Relaxed structures: I4/mmm Ca4P2O(001) on Fd-3m Si(110)

6 cells of Ca4P2O(001) on 6 of Si(110), with [010] along [1-1-1]; the film is strained by +4.9% and −1.1% in the plane and −0.7% along its normal. The learned potential PET-MAD placed the film on the substrate, for up to three pairs of terminations. DFT then relaxed up to 6 Å on each side of the interface, with the rest of the substrate held and the rest of the film rigid, and the same atoms of each slab alone.

The interface (72 Ca, 12 H, 18 O, 36 P and 144 Si atoms), relaxed in r2SCAN+rVV10:
282
Lattice="7.6806 5.431 0 -7.6806 10.862 0 0 0 57.6" pbc="T T F"
H 0.008 2.223 6.767
H -1.909 4.58 6.766
H 1.932 4.58 6.766
H 5.772 4.58 6.766
H -3.832 7.654 6.767
H 0.008 7.654 6.767
H 3.848 7.654 6.767
H -5.749 10.012 6.766
H -1.909 10.011 6.766
H 1.932 10.011 6.766
H -3.832 13.085 6.767
H 0.008 13.085 6.767
Si 0.008 1.355 7.983
Si -1.913 5.451 7.982
Si 1.927 5.451 7.982
Si 5.768 5.451 7.982
Si -3.832 6.786 7.983
Si 0.008 6.786 7.983
Si 3.849 6.786 7.983
Si -5.753 10.882 7.982
Si -1.913 10.882 7.982
Si 1.928 10.882 7.982
Si -3.832 12.217 7.983
Si 0.008 12.217 7.983
Si 0.006 2.723 9.883
Si 3.846 2.723 9.883
Si -1.913 4.077 9.881
Si 1.927 4.077 9.881
Si 5.767 4.077 9.881
Si -3.834 8.154 9.883
Si 0.006 8.154 9.883
Si 3.846 8.154 9.883
Si -5.754 9.508 9.881
Si -1.914 9.508 9.881
Si 1.927 9.508 9.881
Si 0.006 13.585 9.883
Si 0.004 1.359 11.795
Si -1.918 5.435 11.796
Si 1.922 5.435 11.796
Si 5.763 5.435 11.796
Si -3.836 6.79 11.795
Si 0.004 6.79 11.795
Si 3.844 6.79 11.795
Si -5.758 10.866 11.796
Si -1.918 10.866 11.796
Si 1.922 10.866 11.796
Si -3.836 12.221 11.795
Si 0.004 12.221 11.795
Si 0 2.716 13.71
Si 3.84 2.716 13.71
Si -1.92 4.073 13.71
Si 1.92 4.073 13.71
Si 5.76 4.073 13.71
Si -3.84 8.147 13.71
Si 0 8.146 13.71
Si 3.84 8.146 13.71
Si -5.76 9.504 13.71
Si -1.92 9.504 13.71
Si 1.92 9.504 13.71
Si 0 13.578 13.71
Si 0 1.358 15.63
Si -1.92 5.431 15.63
Si 1.92 5.431 15.63
Si 5.76 5.431 15.63
Si -3.84 6.789 15.63
Si 0 6.789 15.63
Si 3.84 6.789 15.63
Si -5.76 10.862 15.63
Si -1.92 10.862 15.63
Si 1.92 10.862 15.63
Si -3.84 12.22 15.63
Si 0 12.22 15.63
Si 0 2.716 17.55
Si 3.84 2.715 17.55
Si -1.92 4.073 17.55
Si 1.92 4.073 17.55
Si 5.76 4.073 17.55
Si -3.84 8.147 17.55
Si 0 8.146 17.55
Si 3.84 8.146 17.55
Si -5.76 9.504 17.55
Si -1.92 9.504 17.55
Si 1.92 9.504 17.55
Si 0 13.578 17.55
Si 0 1.358 19.47
Si -1.92 5.431 19.47
Si 1.92 5.431 19.47
Si 5.76 5.431 19.47
Si -3.84 6.789 19.47
Si 0 6.789 19.47
Si 3.84 6.789 19.47
Si -5.76 10.862 19.47
Si -1.92 10.862 19.47
Si 1.92 10.862 19.47
Si -3.84 12.22 19.47
Si 0 12.22 19.47
Si 0 2.716 21.39
Si 3.84 2.715 21.39
Si -1.92 4.073 21.39
Si 1.92 4.073 21.39
Si 5.76 4.073 21.39
Si -3.84 8.147 21.39
Si 0 8.146 21.39
Si 3.84 8.146 21.39
Si -5.76 9.504 21.39
Si -1.92 9.504 21.39
Si 1.92 9.504 21.39
Si 0 13.578 21.39
Si 0 1.358 23.31
Si -1.92 5.431 23.31
Si 1.92 5.431 23.31
Si 5.76 5.431 23.31
Si -3.84 6.789 23.31
Si 0 6.789 23.31
Si 3.84 6.789 23.31
Si -5.76 10.862 23.31
Si -1.92 10.862 23.31
Si 1.92 10.862 23.31
Si -3.84 12.22 23.31
Si 0 12.22 23.31
Si -0.015 13.626 25.147
Si 3.793 2.727 25.202
Si 5.728 4.083 25.189
Si 3.843 8.144 25.221
Si -3.857 8.169 25.17
Si -1.903 9.443 25.212
Si 1.925 9.467 25.188
Si 0.015 2.736 25.267
Si -1.909 4.079 25.289
Si 1.901 4.126 25.315
Si 0.018 8.086 25.3
Si -5.787 9.532 25.302
Si 0.016 12.149 26.902
Si 5.729 5.543 27.015
Si -3.808 6.789 27.01
Si 1.943 10.868 27.031
Si -3.875 12.123 27.013
Si -1.912 10.854 27.073
Si -0.012 1.42 27.243
Si 3.781 6.858 27.185
Si -1.921 5.434 27.251
Si -5.815 10.832 27.349
Si 1.902 5.433 27.36
Si -0.033 6.821 27.359
Si -1.816 14.83 28.662
Si -0.064 13.363 28.811
Si -3.799 8.079 28.905
Si -3.618 13.38 28.887
Si 1.876 9.675 29.019
Si 3.616 8.23 29.1
Si -5.803 9.145 29.145
Si -1.988 9.747 29.143
Si 2.187 3.847 29.224
Si -0.109 2.7 29.31
Si -2.174 4.165 29.272
Si 0 8.328 29.26
Ca 4.946 6.122 30.133
Ca 1.246 11.725 30.799
Ca -5.054 11.776 30.79
Ca -1.677 13.779 31.126
Ca 0.129 4.822 31.2
Ca -2.476 7.946 31.281
P -2.05 10.885 31.308
P -0.292 1.679 31.394
P -2.674 5.08 31.389
P 0.332 7.593 31.443
P 3.025 4.202 31.492
P -5.764 8.988 31.545
Ca 2.782 8.88 32.052
O 1.355 10.982 33.125
Ca -0.459 9.551 33.416
Ca -7.077 10.575 33.442
Ca 1.351 2.833 33.532
Ca -1.93 3.234 33.519
Ca 5.038 5.482 33.497
Ca -3.843 9.959 33.499
O -1.354 14.471 33.489
Ca 1.946 6.115 33.564
Ca -4.396 6.648 33.551
O 3.86 7.354 33.562
Ca 0.137 12.8 33.643
O 0.082 4.622 33.675
Ca -1.226 6.387 33.717
O -2.591 8.13 33.671
O -5.091 11.83 33.695
Ca -3.237 13.115 33.684
P -0.613 1.414 35.497
P 3.228 4.129 35.497
P -3.173 5.034 35.497
P 0.668 7.75 35.497
P -5.733 8.655 35.497
P -1.893 11.371 35.497
Ca 0.026 4.581 36.059
Ca 3.867 7.296 36.059
Ca -2.534 8.202 36.059
Ca 1.306 10.917 36.059
Ca -5.094 11.822 36.059
Ca -1.254 14.538 36.059
Ca -0.614 1.414 38.349
Ca 3.226 4.129 38.349
Ca -3.174 5.034 38.349
Ca 0.666 7.75 38.349
Ca -5.734 8.655 38.349
Ca -1.894 11.371 38.349
P 0.025 4.582 38.913
P 3.865 7.297 38.913
P -2.535 8.202 38.913
P 1.305 10.918 38.913
P -5.095 11.823 38.913
P -1.255 14.538 38.913
O -0.613 1.414 40.93
Ca 1.307 2.771 40.931
Ca -1.894 3.224 40.93
O 3.227 4.13 40.93
O -3.173 5.035 40.93
Ca 5.148 5.487 40.931
Ca 1.947 5.939 40.93
Ca -1.253 6.392 40.931
Ca -4.454 6.845 40.93
O 0.667 7.75 40.93
O -5.734 8.655 40.93
Ca 2.587 9.107 40.931
Ca -0.614 9.56 40.93
Ca -3.813 10.013 40.931
Ca -7.014 10.465 40.93
O -1.893 11.371 40.93
Ca 0.027 12.728 40.931
Ca -3.174 13.181 40.93
P 0.027 4.582 42.95
P 3.868 7.297 42.95
P -2.533 8.202 42.95
P 1.308 10.918 42.95
P -5.093 11.823 42.95
P -1.253 14.539 42.95
Ca -0.614 1.413 43.512
Ca 3.227 4.128 43.512
Ca -3.174 5.034 43.512
Ca 0.666 7.749 43.512
Ca -5.734 8.654 43.512
Ca -1.894 11.37 43.512
Ca 0.026 4.582 45.802
Ca 3.867 7.297 45.802
Ca -2.534 8.203 45.802
Ca 1.306 10.918 45.802
Ca -5.094 11.823 45.802
Ca -1.254 14.539 45.802
P -0.615 1.413 46.365
P 3.225 4.129 46.365
P -3.175 5.034 46.365
P 0.665 7.75 46.365
P -5.735 8.655 46.365
P -1.895 11.37 46.365
Ca 1.303 2.768 48.385
Ca -1.894 3.22 48.414
O 0.026 4.58 48.446
Ca 5.143 5.483 48.385
Ca 1.946 5.935 48.414
Ca -1.257 6.389 48.385
Ca -4.454 6.84 48.414
O 3.866 7.295 48.446
O -2.534 8.2 48.446
Ca 2.583 9.104 48.385
Ca -0.614 9.556 48.414
Ca -3.817 10.009 48.385
Ca -7.015 10.461 48.414
O 1.306 10.916 48.446
O -5.095 11.821 48.446
Ca 0.023 12.725 48.385
Ca -3.174 13.177 48.414
O -1.254 14.536 48.446
P -0.618 1.406 50.437
P 3.222 4.122 50.437
P -3.179 5.027 50.437
P 0.662 7.742 50.437
P -5.739 8.648 50.437
P -1.899 11.363 50.437
Ca 0.028 4.587 50.877
Ca 3.868 7.303 50.877
Ca -2.532 8.208 50.877
Ca 1.308 10.923 50.877
Ca -5.092 11.829 50.877
Ca -1.252 14.544 50.877

The strained slab of I4/mmm Ca4P2O(001) alone (72 Ca, 18 O and 36 P atoms), relaxed in r2SCAN+rVV10:
126
Lattice="7.6806 5.431 0 -7.6806 10.862 0 0 0 33.6" pbc="T T F"
Ca 0.01 4.578 6.853
Ca 3.846 7.28 6.853
Ca -2.546 8.186 6.853
Ca 1.303 10.919 6.852
Ca -5.095 11.818 6.851
Ca -1.278 14.524 6.853
P -0.633 1.395 7.291
P 3.215 4.11 7.29
P -3.19 5.018 7.293
P 0.651 7.727 7.291
P -5.748 8.629 7.292
P -1.913 11.354 7.291
Ca 1.291 2.754 9.342
Ca -1.908 3.205 9.31
O 0.013 4.566 9.28
Ca 5.135 5.473 9.348
Ca 1.934 5.921 9.316
Ca -1.271 6.374 9.349
Ca -4.468 6.833 9.318
O 3.852 7.281 9.28
O -2.546 8.188 9.28
Ca 2.575 9.094 9.345
Ca -0.623 9.542 9.31
Ca -3.825 9.998 9.344
Ca -7.027 10.447 9.307
O 1.293 10.903 9.28
O -5.106 11.808 9.278
Ca 0.011 12.713 9.345
Ca -3.187 13.166 9.32
O -1.268 14.523 9.283
P -0.627 1.401 11.37
P 3.214 4.117 11.37
P -3.187 5.022 11.37
P 0.653 7.737 11.37
P -5.747 8.642 11.37
P -1.907 11.358 11.37
Ca 0.012 4.568 11.932
Ca 3.853 7.284 11.932
Ca -2.548 8.189 11.932
Ca 1.292 10.905 11.932
Ca -5.108 11.81 11.932
Ca -1.268 14.525 11.932
Ca -0.628 1.401 14.222
Ca 3.212 4.117 14.222
Ca -3.188 5.022 14.222
Ca 0.652 7.737 14.222
Ca -5.748 8.642 14.222
Ca -1.908 11.358 14.222
P 0.011 4.569 14.785
P 3.851 7.284 14.785
P -2.549 8.19 14.785
P 1.291 10.905 14.785
P -5.109 11.81 14.785
P -1.269 14.526 14.785
O -0.627 1.402 16.802
Ca 1.293 2.759 16.804
Ca -1.908 3.211 16.803
O 3.213 4.117 16.802
O -3.188 5.022 16.802
Ca 5.133 5.474 16.804
Ca 1.932 5.927 16.803
Ca -1.267 6.379 16.804
Ca -4.468 6.832 16.803
O 0.653 7.738 16.802
O -5.748 8.643 16.802
Ca 2.573 9.095 16.804
Ca -0.628 9.548 16.803
Ca -3.827 10 16.804
Ca -7.028 10.453 16.803
O -1.907 11.358 16.802
Ca 0.013 12.715 16.804
Ca -3.188 13.168 16.803
P 0.013 4.569 18.822
P 3.854 7.285 18.822
P -2.547 8.19 18.822
P 1.294 10.905 18.822
P -5.107 11.811 18.822
P -1.267 14.526 18.822
Ca -0.628 1.4 19.385
Ca 3.212 4.116 19.385
Ca -3.188 5.021 19.385
Ca 0.652 7.737 19.385
Ca -5.748 8.642 19.385
Ca -1.908 11.357 19.385
Ca 0.012 4.569 21.674
Ca 3.852 7.285 21.674
Ca -2.548 8.19 21.674
Ca 1.292 10.905 21.674
Ca -5.108 11.81 21.674
Ca -1.268 14.526 21.674
P -0.629 1.401 22.238
P 3.211 4.116 22.238
P -3.189 5.022 22.238
P 0.651 7.737 22.238
P -5.749 8.642 22.238
P -1.909 11.358 22.238
Ca 1.289 2.755 24.257
Ca -1.908 3.207 24.287
O 0.012 4.567 24.318
Ca 5.129 5.471 24.257
Ca 1.932 5.923 24.287
Ca -1.271 6.376 24.257
Ca -4.468 6.828 24.287
O 3.852 7.282 24.318
O -2.549 8.188 24.318
Ca 2.569 9.091 24.257
Ca -0.628 9.543 24.287
Ca -3.832 9.997 24.257
Ca -7.029 10.448 24.287
O 1.292 10.903 24.318
O -5.109 11.808 24.318
Ca 0.009 12.712 24.257
Ca -3.188 13.164 24.287
O -1.268 14.524 24.318
P -0.632 1.394 26.309
P 3.208 4.109 26.309
P -3.193 5.014 26.309
P 0.648 7.73 26.309
P -5.753 8.635 26.309
P -1.913 11.351 26.309
Ca 0.014 4.575 26.749
Ca 3.854 7.29 26.749
Ca -2.546 8.195 26.749
Ca 1.294 10.911 26.749
Ca -5.106 11.816 26.749
Ca -1.266 14.531 26.749
